Relaxed structures: Fm-3m SrF2(111) on Fm-3m HfO2(111)

3 cells of SrF2(111) on 4 of HfO2(111), with [11-2] along [10-1]; the film is strained by +0.8% and +0.8% in the plane and −0.6% along its normal. The learned potential PET-MAD placed the film on the substrate, for up to three pairs of terminations. DFT then relaxed up to 6 Å on each side of the interface, with the rest of the substrate held and the rest of the film rigid, and the same atoms of each slab alone.

The strained slab of Fm-3m SrF2(111) alone (36 F and 18 Sr atoms), relaxed in r2SCAN+rVV10:
54
Lattice="7.1247 0 0 -3.5624 6.1702 0 0 0 32" pbc="T T F"
F 3.795 1.942 6.931
F 0.233 3.999 6.931
F -3.33 6.055 6.931
Sr -0.956 1.941 7.73
Sr 2.606 3.997 7.73
Sr -0.956 6.054 7.73
F 1.418 1.939 8.557
F -2.144 3.996 8.557
F 1.418 6.053 8.557
F -0.957 1.94 10.198
F 2.606 3.997 10.198
F -0.957 6.053 10.198
Sr 1.417 1.939 11.028
Sr -2.146 3.996 11.028
Sr 1.417 6.053 11.028
F 3.791 1.939 11.85
F 0.229 3.995 11.85
F -3.334 6.052 11.85
F 1.417 1.941 13.526
F -2.145 3.998 13.526
F 1.417 6.055 13.526
Sr 3.792 1.941 14.345
Sr 0.23 3.997 14.345
Sr -3.333 6.054 14.345
F -0.959 1.939 15.164
F 2.604 3.995 15.164
F -0.959 6.052 15.164
F 3.792 1.941 16.84
F 0.23 3.998 16.84
F -3.332 6.055 16.84
Sr -0.958 1.941 17.659
Sr 2.605 3.997 17.659
Sr -0.958 6.054 17.659
F 1.416 1.939 18.478
F -2.146 3.995 18.478
F 1.416 6.052 18.478
F -0.957 1.941 20.154
F 2.605 3.998 20.154
F -0.957 6.055 20.154
Sr 1.415 1.941 20.975
Sr -2.148 3.998 20.975
Sr 1.415 6.054 20.975
F 3.792 1.94 21.802
F 0.229 3.997 21.802
F -3.333 6.053 21.802
F 1.42 1.939 23.446
F -2.143 3.995 23.446
F 1.42 6.052 23.446
Sr 3.793 1.937 24.27
Sr 0.23 3.994 24.27
Sr -3.332 6.051 24.27
F -0.956 1.938 25.069
F 2.606 3.994 25.069
F -0.956 6.051 25.069
